Relaxed structures from a DFT study of N on O's site next to W on In's site in InGaZnO4 (P2/m)

They can include metastable forms and reference structures, such as a clean host or a free molecule. Learned potentials proposed many of the starting structures, and made any amorphous part.

A periodic cell (Ga24In23NO95WZn24, charge +2), relaxed in HSE06:
168
Lattice="-9.4983 3.2922 -8.6329 -2.0037 -9.8765 8.6329 -7.7547 6.5843 8.6329" pbc="T T T"
O -11.446 4.941 -5.466
O -8.599 3.288 -5.344
In -10.5 -0.003 -4.33
In -7.621 1.646 -4.336
In -10.496 3.295 -4.344
O -6.642 -0.006 -3.332
O -12.403 3.298 -3.338
O -9.548 -1.646 -3.208
O -9.551 1.651 -3.208
Zn -6.681 -0.016 -1.356
Zn -12.454 3.296 -1.357
Zn -6.683 3.311 -1.362
Ga -9.555 -1.641 -1.286
Zn -12.451 0.004 -1.348
Ga -9.564 1.655 -1.283
Ga -9.551 4.952 -1.313
Zn -12.44 6.581 -1.337
Ga -3.807 1.639 -1.249
Ga -15.303 8.232 -1.219
O -10.469 -0.008 -1.062
O -4.705 -0.023 -1.076
O -10.469 3.325 -1.075
O -10.457 -3.271 -1.017
O -7.697 1.648 -0.955
O -13.477 4.934 -0.962
O -7.729 -1.63 -0.912
O -13.454 1.651 -0.915
O -9.569 1.659 0.816
O -9.544 -4.935 0.935
O -3.786 -1.655 0.91
O -3.802 1.634 0.919
O -15.299 4.931 0.907
O -15.299 8.21 0.904
O -12.547 -3.285 1.049
O -9.549 -1.612 1.007
O -1.047 -0.008 1.019
O -9.557 4.931 1.002
O -12.54 6.574 1.032
O -6.805 -3.255 1.081
O -12.525 0.012 1.085
O -6.791 0.013 1.06
Ga -7.715 1.65 1.096
O -12.529 3.297 1.067
O -6.798 3.29 1.069
Ga -7.698 -4.926 1.239
Ga -13.447 -1.636 1.245
Zn -10.568 0.024 1.237
Zn -10.569 3.291 1.233
Ga -13.452 4.937 1.245
Zn -10.562 -6.589 1.303
Zn -10.563 -3.282 1.298
Zn -4.82 -3.29 1.333
Ga -7.714 -1.617 1.258
Ga -1.95 -1.649 1.252
Zn -4.808 -0.01 1.314
Ga -13.447 1.652 1.253
Zn -16.317 6.577 1.338
N -7.99 1.648 3.143
O -7.693 -4.928 3.188
O -13.419 -1.606 3.203
O -1.949 -1.647 3.184
O -13.439 1.652 3.211
O -13.428 4.909 3.193
O -13.452 8.226 3.173
O -10.595 -3.262 3.297
O -4.863 -3.284 3.321
O -7.729 -1.574 3.267
O -4.864 0 3.309
O -10.496 0.237 3.338
O -10.496 3.062 3.335
O -16.356 3.287 3.32
O -4.856 3.294 3.31
O -7.734 4.871 3.267
O -16.351 6.577 3.309
O -10.597 6.571 3.312
W -9.446 1.648 4.159
In -6.751 -6.589 4.307
In -9.623 -4.938 4.275
In -3.88 -4.942 4.314
In -12.502 -3.283 4.279
In -6.746 -3.308 4.335
In -9.629 -1.666 4.331
In -3.868 -1.652 4.308
In -15.363 -1.634 4.312
In -15.392 1.649 4.337
In -3.858 1.649 4.281
In -15.374 4.932 4.31
In -9.633 4.959 4.332
In -12.506 6.583 4.294
In -12.508 0.036 4.362
In -6.712 -0.034 4.368
In -12.512 3.263 4.354
In -6.711 3.323 4.357
O -8.655 -6.579 5.298
O -2.901 -6.581 5.332
O -14.396 -3.29 5.301
O -8.652 -3.287 5.323
O -2.899 -3.292 5.309
O -14.41 0.012 5.338
O -8.785 0.207 5.325
O -8.787 3.081 5.325
O -14.41 3.293 5.335
O -5.812 -8.243 5.438
O -11.546 -4.923 5.396
O -11.51 -1.601 5.396
O -5.866 1.645 5.399
O -11.46 1.651 5.419
O -11.517 4.89 5.392
O -5.803 -4.946 5.45
O -5.806 -1.656 5.463
O -17.31 1.658 5.461
Zn -2.945 -6.57 7.319
Zn -8.696 -3.313 7.317
Zn -14.449 0.007 7.333
Zn -14.455 3.309 7.324
Zn -8.692 6.589 7.336
Ga -5.804 -4.942 7.396
Ga -5.805 -1.656 7.421
Ga -11.54 -1.637 7.389
Zn -8.713 0.007 7.39
Ga -11.552 1.645 7.37
Ga -5.822 1.642 7.402
Ga -17.304 1.657 7.409
Zn -8.712 3.264 7.387
Ga -11.547 4.921 7.386
O -12.456 0 7.548
O -6.736 -0.005 7.533
O -6.736 3.286 7.525
O -6.72 -6.586 7.598
O -12.45 -3.285 7.56
O -6.723 -3.3 7.609
O -18.211 0.007 7.595
O -12.468 3.286 7.556
O -3.967 -8.221 7.701
O -9.735 -4.948 7.716
O -3.963 -4.92 7.722
O -15.46 -1.652 7.702
O -9.698 -1.657 7.666
O -15.459 1.663 7.726
O -9.707 4.922 7.656
O -9.728 1.635 7.766
O -11.54 -1.643 9.543
O -5.792 -4.937 9.584
O -5.795 -1.639 9.561
O -11.574 1.648 9.573
O -8.818 -3.317 9.718
O -14.544 0.003 9.668
O -8.799 -0.022 9.682
O -8.795 3.29 9.67
Ga -3.957 -8.229 9.851
Zn -6.812 -6.588 9.941
Ga -9.725 -4.959 9.891
Zn -12.567 -3.284 9.949
Ga -9.711 -1.663 9.913
Ga -15.453 -1.649 9.86
Ga -9.728 1.638 9.882
Zn -6.821 -3.297 9.965
Zn -12.569 -0.001 9.966
Zn -6.821 -0.003 9.982
O -9.715 -1.66 11.848
O -9.708 1.641 11.82
O -6.867 -3.291 11.958
O -12.605 -0.01 11.952
In -8.753 -3.28 12.983
In -11.637 -1.645 12.975
In -8.763 0.001 12.953
O -10.656 -3.311 13.971
O -7.809 -4.935 14.088

A periodic cell (Ga24In23NO95WZn24, charge +1, net moment 1 μB), relaxed in HSE06:
168
Lattice="-9.4983 3.2922 -8.6329 -2.0037 -9.8765 8.6329 -7.7547 6.5843 8.6329" pbc="T T T"
O -11.453 4.94 -5.454
O -8.603 3.289 -5.335
In -10.499 -0.003 -4.323
In -7.626 1.646 -4.328
In -10.503 3.294 -4.329
O -6.647 -0.002 -3.324
O -12.411 3.297 -3.329
O -9.545 -1.651 -3.203
O -9.554 1.649 -3.202
Ga -9.552 -1.644 -1.267
Zn -12.445 0 -1.337
Zn -6.688 -0.01 -1.342
Ga -9.569 1.65 -1.264
Zn -12.449 3.295 -1.343
Zn -6.69 3.303 -1.345
Ga -9.555 4.943 -1.281
Zn -12.444 6.581 -1.331
Ga -3.807 1.643 -1.246
Ga -15.303 8.233 -1.227
O -10.469 -0.012 -1.068
O -4.711 -0.01 -1.056
O -10.472 3.314 -1.075
O -10.459 -3.282 -1.027
O -13.475 4.934 -0.95
O -7.719 -1.642 -0.924
O -13.455 1.647 -0.919
O -7.707 1.647 -0.945
O -9.575 1.653 0.833
O -9.541 -4.936 0.933
O -3.794 -1.652 0.919
O -3.8 1.641 0.928
O -15.297 4.935 0.916
O -15.296 8.219 0.913
O -12.544 -3.289 1.047
O -9.545 -1.623 0.972
O -6.796 0.009 1.048
O -1.046 -0.002 1.03
O -9.551 4.928 0.972
O -12.542 6.577 1.035
O -6.795 -3.274 1.057
O -12.527 0.005 1.071
Ga -7.723 1.648 1.141
O -12.53 3.296 1.06
O -6.799 3.288 1.054
Ga -7.697 -4.933 1.239
Ga -13.448 -1.641 1.246
Ga -1.953 -1.646 1.246
Ga -13.452 4.936 1.246
Zn -10.563 -6.586 1.311
Zn -10.561 -3.286 1.306
Zn -4.812 -3.295 1.329
Ga -7.706 -1.632 1.256
Zn -10.561 0.016 1.302
Zn -4.814 -0.005 1.318
Ga -13.441 1.648 1.252
Zn -10.564 3.286 1.301
Zn -16.317 6.582 1.333
O -7.697 -4.935 3.187
O -13.428 -1.62 3.199
O -7.703 -1.616 3.229
O -1.954 -1.645 3.187
O -13.425 1.649 3.209
N -7.952 1.646 3.173
O -13.431 4.916 3.192
O -7.704 4.91 3.231
O -13.453 8.229 3.179
O -10.601 -3.276 3.302
O -4.859 -3.289 3.318
O -4.874 0.002 3.312
O -10.512 0.139 3.345
O -10.512 3.155 3.343
O -16.347 3.287 3.317
O -4.867 3.294 3.317
O -16.35 6.577 3.311
O -10.601 6.578 3.31
W -9.445 1.647 4.177
In -6.753 -6.587 4.312
In -9.627 -4.94 4.292
In -3.876 -4.94 4.315
In -12.508 -3.289 4.296
In -6.75 -3.304 4.326
In -9.634 -1.663 4.327
In -15.368 -1.637 4.315
In -3.877 -1.648 4.309
In -12.485 0.021 4.345
In -15.376 1.647 4.328
In -3.878 1.648 4.296
In -12.486 3.273 4.342
In -15.37 4.931 4.315
In -9.635 4.956 4.328
In -12.507 6.585 4.303
In -6.746 -0.026 4.355
In -6.743 3.319 4.354
O -8.655 -6.583 5.308
O -2.898 -6.582 5.327
O -14.407 -3.293 5.309
O -8.652 -3.296 5.322
O -2.903 -3.291 5.312
O -14.393 0.009 5.329
O -8.766 0.083 5.319
O -8.766 3.208 5.317
O -14.392 3.287 5.328
O -5.81 -8.236 5.44
O -11.552 -4.929 5.415
O -5.804 -4.943 5.448
O -11.548 -1.633 5.421
O -11.423 1.648 5.41
O -5.856 1.644 5.418
O -11.551 4.922 5.418
O -5.811 -1.651 5.457
O -17.304 1.653 5.451
Zn -2.945 -6.576 7.314
Zn -8.696 -3.306 7.315
Zn -14.441 0.005 7.322
Zn -8.709 0.002 7.342
Zn -14.446 3.298 7.319
Zn -8.71 3.28 7.34
Zn -8.695 6.59 7.325
Ga -5.805 -4.941 7.394
Ga -5.803 -1.653 7.41
Ga -11.549 -1.642 7.387
Ga -11.533 1.645 7.362
Ga -5.819 1.643 7.398
Ga -17.305 1.652 7.398
Ga -11.554 4.93 7.384
O -6.73 3.291 7.549
O -6.72 -6.584 7.594
O -12.46 -3.291 7.58
O -6.719 -3.297 7.605
O -18.215 0.006 7.594
O -12.451 0.009 7.553
O -6.729 -0.006 7.559
O -12.457 3.28 7.557
O -3.968 -8.223 7.703
O -9.728 -4.944 7.71
O -3.964 -4.928 7.716
O -9.707 -1.654 7.687
O -15.46 -1.647 7.701
O -15.461 1.653 7.714
O -9.713 4.933 7.681
O -9.709 1.64 7.752
O -11.546 -1.642 9.549
O -5.794 -4.94 9.579
O -5.788 -1.642 9.567
O -11.557 1.647 9.572
O -8.806 -3.306 9.698
O -14.54 0.001 9.668
O -8.794 -0.014 9.684
O -8.794 3.295 9.677
Ga -3.958 -8.229 9.864
Ga -9.715 -4.95 9.891
Zn -12.565 -3.289 9.948
Ga -9.708 -1.655 9.891
Ga -15.452 -1.647 9.866
Ga -9.712 1.642 9.877
Zn -6.818 -6.587 9.953
Zn -6.817 -3.295 9.961
Zn -12.563 0.003 9.963
Zn -6.817 -0.003 9.97
O -9.71 -1.652 11.834
O -9.703 1.643 11.822
O -6.855 -3.29 11.954
O -12.607 -0.005 11.95
In -8.756 0 12.948
In -8.752 -3.282 12.964
In -11.634 -1.644 12.963
O -10.655 -3.296 13.964
O -7.81 -4.934 14.086

A periodic cell (Ga24In23NO95WZn24, charge +2), relaxed in DD-r2SCAN (24.7% exact exchange):
168
Lattice="-9.4467 3.2725 -8.5453 -1.9887 -9.8174 8.5453 -7.7065 6.545 8.5453" pbc="T T T"
O -11.381 4.911 -5.408
O -8.552 3.268 -5.29
In -10.44 -0.004 -4.283
In -7.579 1.636 -4.29
In -10.437 3.275 -4.295
O -6.605 -0.006 -3.292
O -12.333 3.277 -3.296
O -9.494 -1.636 -3.167
O -9.498 1.641 -3.171
Ga -9.501 -1.631 -1.259
Zn -12.376 0.003 -1.321
Zn -6.641 -0.016 -1.332
Ga -9.512 1.644 -1.263
Zn -12.379 3.275 -1.33
Zn -6.643 3.29 -1.336
Ga -9.498 4.921 -1.282
Zn -12.367 6.542 -1.311
Ga -3.787 1.629 -1.228
Ga -15.216 8.184 -1.201
O -4.679 -0.023 -1.056
O -10.408 3.302 -1.057
O -10.396 -3.253 -1.001
O -10.408 -0.008 -1.044
O -7.685 -1.621 -0.899
O -13.378 1.639 -0.903
O -7.656 1.638 -0.946
O -13.4 4.904 -0.948
O -9.51 1.649 0.818
O -9.486 -4.906 0.931
O -3.762 -1.645 0.904
O -3.777 1.624 0.915
O -15.21 4.902 0.9
O -15.208 8.161 0.899
O -12.474 -3.267 1.038
O -9.492 -1.603 0.998
O -1.04 -0.007 1.009
O -9.5 4.901 0.989
O -12.467 6.535 1.019
O -6.764 -3.237 1.069
O -12.452 0.011 1.073
O -6.752 0.013 1.05
Ga -7.667 1.639 1.083
O -12.456 3.277 1.055
O -6.759 3.267 1.059
Ga -7.651 -4.897 1.224
Ga -13.367 -1.628 1.231
Ga -7.666 -1.609 1.245
Ga -1.936 -1.638 1.235
Zn -10.508 0.023 1.225
Ga -13.367 1.641 1.237
Zn -10.51 3.271 1.221
Ga -13.373 4.907 1.227
Zn -10.502 -6.549 1.285
Zn -10.503 -3.264 1.282
Zn -4.792 -3.271 1.312
Zn -4.78 -0.011 1.295
Zn -16.224 6.539 1.318
N -7.937 1.637 3.122
O -13.372 8.177 3.14
O -7.647 -4.899 3.156
O -13.339 -1.598 3.172
O -7.681 -1.567 3.231
O -1.936 -1.638 3.152
O -13.358 1.641 3.179
O -7.687 4.843 3.23
O -13.349 4.88 3.158
O -4.833 -3.266 3.285
O -10.533 -3.243 3.264
O -4.834 0 3.276
O -10.436 0.227 3.304
O -10.436 3.051 3.299
O -16.26 3.268 3.285
O -4.827 3.274 3.277
O -16.255 6.538 3.275
O -10.535 6.531 3.276
W -9.393 1.638 4.123
In -9.566 -4.909 4.236
In -12.428 -3.265 4.244
In -3.835 1.638 4.243
In -6.71 -6.55 4.266
In -3.855 -4.913 4.274
In -6.706 -3.289 4.291
In -9.572 -1.656 4.29
In -15.272 -1.624 4.271
In -3.843 -1.643 4.267
In -12.433 0.034 4.319
In -6.671 -0.036 4.329
In -15.3 1.64 4.294
In -12.438 3.246 4.311
In -6.67 3.305 4.318
In -15.284 4.903 4.269
In -9.577 4.93 4.29
In -12.432 6.543 4.253
O -8.603 -6.54 5.251
O -2.882 -6.542 5.284
O -14.312 -3.27 5.256
O -8.599 -3.268 5.276
O -2.88 -3.274 5.262
O -11.443 -1.593 5.35
O -14.323 0.012 5.289
O -8.732 0.198 5.278
O -8.733 3.07 5.277
O -14.323 3.274 5.287
O -11.451 4.863 5.344
O -5.777 -8.194 5.388
O -11.477 -4.894 5.352
O -5.768 -4.917 5.401
O -5.769 -1.649 5.413
O -17.209 1.647 5.41
O -11.386 1.641 5.369
O -5.828 1.635 5.353
Zn -2.923 -6.532 7.255
Ga -5.768 -4.913 7.33
Zn -8.64 -3.295 7.255
Ga -11.472 -1.627 7.322
Zn -14.36 0.008 7.268
Zn -8.656 0.005 7.323
Ga -17.203 1.647 7.341
Ga -11.481 1.635 7.307
Ga -5.786 1.632 7.333
Zn -8.656 3.246 7.32
Zn -14.366 3.289 7.261
Ga -11.479 4.892 7.317
Zn -8.637 6.551 7.27
Ga -5.77 -1.647 7.353
O -6.678 -6.548 7.528
O -12.375 -3.266 7.492
O -6.68 -3.281 7.539
O -18.103 0.007 7.523
O -12.381 0.001 7.476
O -6.693 -0.006 7.462
O -12.392 3.266 7.485
O -6.693 3.268 7.453
O -3.942 -8.172 7.624
O -9.675 -4.92 7.643
O -3.938 -4.892 7.646
O -15.369 -1.641 7.625
O -9.639 -1.648 7.593
O -15.369 1.654 7.648
O -9.649 4.894 7.58
O -9.667 1.626 7.686
O -11.468 -1.632 9.448
O -5.753 -4.909 9.491
O -5.756 -1.629 9.468
O -11.499 1.638 9.476
O -8.762 -3.297 9.617
O -14.456 0.003 9.569
O -8.744 -0.021 9.583
O -8.74 3.271 9.572
Ga -3.928 -8.18 9.751
Zn -6.77 -6.55 9.837
Ga -9.662 -4.929 9.789
Zn -12.492 -3.263 9.84
Ga -9.648 -1.653 9.806
Ga -15.358 -1.639 9.757
Ga -9.664 1.628 9.78
Zn -6.779 -3.277 9.857
Zn -12.494 -0.001 9.859
Zn -6.779 -0.003 9.874
O -9.653 -1.649 11.725
O -9.647 1.631 11.7
O -6.821 -3.271 11.834
O -12.527 -0.01 11.829
In -8.697 -3.26 12.848
In -11.564 -1.635 12.845
In -8.706 0.001 12.825
O -10.588 -3.292 13.834
O -7.758 -4.903 13.949

A periodic cell (Ga24In23NO95WZn24, charge +1, net moment 1 μB), relaxed in DD-r2SCAN (24.7% exact exchange):
168
Lattice="-9.4467 3.2725 -8.5453 -1.9887 -9.8174 8.5453 -7.7065 6.545 8.5453" pbc="T T T"
O -11.39 4.91 -5.398
O -8.556 3.27 -5.282
In -10.441 -0.003 -4.278
In -7.584 1.636 -4.282
In -10.445 3.274 -4.283
O -6.61 -0.002 -3.285
O -12.341 3.276 -3.288
O -9.492 -1.641 -3.164
O -9.502 1.639 -3.166
Zn -12.372 0 -1.313
Zn -6.649 -0.009 -1.318
Zn -12.376 3.274 -1.318
Zn -6.651 3.282 -1.32
Ga -9.502 4.914 -1.255
Zn -12.371 6.542 -1.307
Ga -9.5 -1.634 -1.244
Ga -9.517 1.64 -1.246
Ga -3.788 1.633 -1.226
Ga -15.216 8.185 -1.208
O -10.409 -0.011 -1.05
O -10.412 3.292 -1.057
O -10.399 -3.263 -1.012
O -4.685 -0.01 -1.04
O -7.676 -1.632 -0.912
O -13.38 1.636 -0.908
O -7.666 1.637 -0.936
O -13.398 4.905 -0.937
O -9.518 1.642 0.833
O -9.484 -4.907 0.927
O -3.771 -1.642 0.912
O -3.777 1.63 0.922
O -15.208 4.906 0.909
O -15.205 8.171 0.907
O -12.473 -3.27 1.035
O -6.754 -3.256 1.043
O -9.489 -1.615 0.962
O -6.758 0.009 1.037
O -1.04 -0.002 1.019
O -12.459 3.276 1.046
O -6.761 3.266 1.042
O -9.495 4.899 0.96
O -12.47 6.539 1.023
O -12.456 0.004 1.057
Ga -7.678 1.637 1.131
Ga -7.65 -4.904 1.222
Ga -13.369 -1.632 1.23
Ga -7.659 -1.624 1.24
Ga -1.94 -1.636 1.229
Ga -13.363 1.638 1.235
Ga -13.373 4.907 1.227
Zn -10.504 -6.546 1.292
Zn -10.502 -3.268 1.287
Zn -4.786 -3.276 1.308
Zn -10.503 0.014 1.282
Zn -4.789 -0.005 1.299
Zn -10.506 3.268 1.28
Zn -16.224 6.543 1.311
O -13.374 8.18 3.145
O -7.651 -4.906 3.153
O -13.349 -1.612 3.165
O -7.659 -1.609 3.193
O -1.942 -1.635 3.153
O -13.345 1.639 3.175
N -7.898 1.636 3.152
O -13.352 4.888 3.157
O -7.66 4.882 3.195
O -10.54 -3.258 3.266
O -4.83 -3.27 3.281
O -4.846 0.001 3.278
O -10.456 0.13 3.307
O -10.456 3.144 3.305
O -16.252 3.267 3.281
O -4.839 3.275 3.282
O -16.255 6.538 3.275
O -10.54 6.54 3.273
W -9.395 1.637 4.14
In -6.712 -6.548 4.271
In -9.571 -4.911 4.251
In -3.853 -4.911 4.273
In -12.435 -3.271 4.257
In -6.71 -3.285 4.282
In -9.577 -1.655 4.283
In -15.278 -1.628 4.272
In -3.853 -1.639 4.267
In -12.412 0.019 4.301
In -6.705 -0.027 4.314
In -15.286 1.638 4.285
In -3.855 1.637 4.257
In -12.413 3.256 4.297
In -6.703 3.299 4.313
In -15.281 4.902 4.273
In -9.578 4.927 4.283
In -12.434 6.546 4.261
O -8.604 -6.544 5.26
O -2.88 -6.543 5.278
O -14.322 -3.273 5.262
O -8.601 -3.277 5.274
O -2.884 -3.271 5.264
O -14.308 0.009 5.279
O -8.711 0.074 5.272
O -8.711 3.198 5.27
O -14.306 3.268 5.279
O -5.775 -8.187 5.389
O -11.484 -4.9 5.368
O -5.769 -4.914 5.398
O -11.479 -1.625 5.371
O -5.775 -1.643 5.406
O -17.203 1.643 5.399
O -11.351 1.638 5.358
O -5.818 1.634 5.371
O -11.482 4.895 5.367
Zn -2.924 -6.537 7.25
Ga -5.771 -4.912 7.327
Zn -8.641 -3.287 7.251
Ga -11.482 -1.632 7.318
Ga -5.768 -1.644 7.342
Zn -14.353 0.006 7.256
Zn -8.653 0 7.276
Ga -17.204 1.642 7.329
Ga -11.463 1.636 7.298
Ga -5.784 1.634 7.33
Zn -14.357 3.279 7.254
Zn -8.654 3.263 7.274
Ga -11.487 4.902 7.316
Zn -8.641 6.551 7.258
O -6.679 -6.546 7.523
O -12.385 -3.271 7.509
O -6.677 -3.278 7.534
O -18.107 0.006 7.522
O -12.375 0.01 7.479
O -6.686 -0.006 7.489
O -12.381 3.26 7.484
O -6.687 3.272 7.479
O -3.945 -8.174 7.626
O -9.67 -4.915 7.635
O -3.94 -4.899 7.639
O -15.369 -1.636 7.623
O -9.649 -1.645 7.612
O -15.371 1.644 7.635
O -9.656 4.905 7.606
O -9.648 1.631 7.671
O -5.756 -4.912 9.485
O -11.475 -1.631 9.454
O -5.75 -1.633 9.474
O -11.484 1.637 9.473
O -8.752 -3.286 9.597
O -14.452 0.001 9.567
O -8.739 -0.013 9.584
O -8.74 3.276 9.577
Ga -3.931 -8.18 9.761
Zn -6.778 -6.549 9.847
Ga -9.653 -4.92 9.786
Zn -12.492 -3.268 9.839
Ga -15.358 -1.636 9.762
Ga -9.647 -1.645 9.785
Ga -9.649 1.633 9.774
Zn -6.776 -3.275 9.853
Zn -12.489 0.004 9.855
Zn -6.776 -0.003 9.861
O -9.65 -1.641 11.711
O -9.643 1.633 11.701
O -6.811 -3.27 11.83
O -12.53 -0.004 11.826
In -8.697 -3.262 12.831
In -11.562 -1.634 12.832
In -8.701 0.001 12.818
O -10.588 -3.276 13.826
O -7.76 -4.903 13.946

A periodic cell (Ga24In23NO95WZn24, charge +2), relaxed in r2SCAN:
168
Lattice="-9.5138 3.2959 -8.5977 -2.0024 -9.8877 8.5977 -7.7605 6.5918 8.5977" pbc="T T T"
O -11.46 4.946 -5.444
O -8.611 3.292 -5.329
In -10.514 -0.003 -4.308
In -7.632 1.648 -4.315
In -10.51 3.299 -4.32
O -6.651 -0.006 -3.304
O -12.42 3.301 -3.309
O -9.562 -1.648 -3.183
O -9.563 1.653 -3.187
Ga -9.57 -1.642 -1.26
Zn -12.464 0.005 -1.327
Zn -6.688 -0.014 -1.334
Ga -9.576 1.657 -1.265
Zn -12.467 3.299 -1.336
Zn -6.691 3.312 -1.339
Ga -9.567 4.957 -1.283
Zn -12.455 6.588 -1.316
Ga -3.814 1.64 -1.231
Ga -15.326 8.24 -1.209
O -4.717 -0.024 -1.057
O -10.487 3.325 -1.058
O -10.475 -3.276 -1
O -10.487 -0.006 -1.045
O -7.736 -1.632 -0.901
O -7.705 1.649 -0.946
O -13.471 1.652 -0.906
O -13.492 4.938 -0.949
O -9.578 1.661 0.825
O -9.556 -4.942 0.934
O -3.79 -1.659 0.907
O -3.805 1.635 0.916
O -15.321 4.936 0.904
O -15.319 8.217 0.903
O -12.556 -3.29 1.038
O -9.564 -1.614 0.999
O -1.041 -0.008 1.009
O -9.572 4.936 0.988
O -12.549 6.582 1.019
O -6.807 -3.259 1.071
O -12.534 0.012 1.076
O -6.792 0.012 1.053
Ga -7.719 1.651 1.107
O -12.537 3.3 1.058
O -6.8 3.292 1.063
Ga -7.704 -4.932 1.229
Ga -1.947 -1.651 1.238
Ga -13.459 -1.638 1.235
Ga -7.72 -1.62 1.244
Zn -10.581 0.024 1.232
Ga -13.46 1.653 1.24
Zn -10.583 3.294 1.228
Ga -13.466 4.942 1.23
Zn -10.575 -6.598 1.291
Zn -10.577 -3.288 1.286
Zn -4.826 -3.295 1.318
Zn -4.812 -0.013 1.297
Zn -16.338 6.584 1.324
N -7.974 1.648 3.142
O -7.701 -4.934 3.173
O -13.433 -1.609 3.188
O -7.739 -1.579 3.246
O -1.949 -1.649 3.168
O -13.454 1.653 3.195
O -13.443 4.915 3.175
O -7.746 4.878 3.245
O -13.466 8.236 3.156
O -10.606 -3.266 3.276
O -4.867 -3.289 3.299
O -4.865 0 3.285
O -10.508 0.235 3.316
O -10.508 3.068 3.312
O -16.375 3.291 3.3
O -4.856 3.297 3.286
O -16.369 6.584 3.29
O -10.608 6.578 3.289
W -9.461 1.65 4.149
In -6.758 -6.597 4.294
In -9.633 -4.944 4.263
In -3.883 -4.948 4.302
In -12.515 -3.288 4.27
In -6.753 -3.311 4.319
In -9.639 -1.667 4.316
In -3.87 -1.653 4.292
In -15.38 -1.637 4.297
In -12.521 0.035 4.346
In -6.72 -0.029 4.343
In -15.409 1.651 4.321
In -3.861 1.65 4.269
In -12.525 3.268 4.337
In -6.719 3.321 4.33
In -15.392 4.938 4.297
In -9.644 4.964 4.318
In -12.52 6.59 4.279
O -8.664 -6.586 5.292
O -2.903 -6.589 5.324
O -14.412 -3.294 5.295
O -8.66 -3.291 5.316
O -2.901 -3.296 5.301
O -14.426 0.012 5.328
O -8.802 0.203 5.317
O -8.804 3.088 5.316
O -14.425 3.297 5.326
O -5.817 -8.253 5.424
O -5.808 -4.951 5.438
O -11.556 -4.929 5.389
O -5.811 -1.656 5.446
O -11.523 -1.604 5.385
O -5.864 1.647 5.388
O -17.33 1.658 5.446
O -11.463 1.653 5.403
O -11.531 4.897 5.38
Zn -2.944 -6.577 7.303
Zn -8.701 -3.319 7.303
Zn -14.463 0.007 7.316
Zn -14.468 3.314 7.308
Zn -8.698 6.597 7.319
Ga -5.809 -4.947 7.38
Ga -5.812 -1.656 7.398
Ga -11.553 -1.638 7.371
Zn -8.719 0.006 7.367
Ga -11.564 1.646 7.353
Ga -5.828 1.644 7.38
Ga -17.325 1.658 7.389
Zn -8.717 3.268 7.364
Ga -11.56 4.925 7.367
O -12.467 -3.287 7.542
O -12.474 0.001 7.526
O -6.748 -0.005 7.511
O -12.486 3.289 7.535
O -6.748 3.29 7.502
O -6.73 -6.594 7.58
O -6.732 -3.302 7.59
O -9.703 -1.659 7.644
O -18.235 0.005 7.573
O -9.713 4.927 7.63
O -3.966 -8.231 7.672
O -9.739 -4.955 7.693
O -3.961 -4.925 7.695
O -15.476 -1.653 7.672
O -9.732 1.637 7.735
O -15.473 1.666 7.697
O -5.795 -4.942 9.545
O -11.552 -1.643 9.505
O -5.8 -1.639 9.525
O -11.584 1.649 9.53
O -14.553 0.003 9.621
O -8.8 -0.021 9.639
O -8.796 3.293 9.627
O -8.819 -3.321 9.672
Ga -3.954 -8.239 9.807
Ga -9.73 -4.965 9.841
Ga -15.466 -1.651 9.813
Ga -9.732 1.639 9.838
Zn -6.815 -6.597 9.89
Zn -12.579 -3.286 9.898
Zn -6.826 -3.299 9.914
Ga -9.715 -1.665 9.861
Zn -12.582 -0.001 9.917
Zn -6.827 -0.002 9.932
O -9.722 -1.661 11.794
O -9.716 1.642 11.77
O -6.869 -3.295 11.899
O -12.615 -0.01 11.895
In -8.759 -3.285 12.927
In -11.645 -1.647 12.924
In -8.768 0.001 12.904
O -10.663 -3.316 13.927
O -7.814 -4.943 14.033
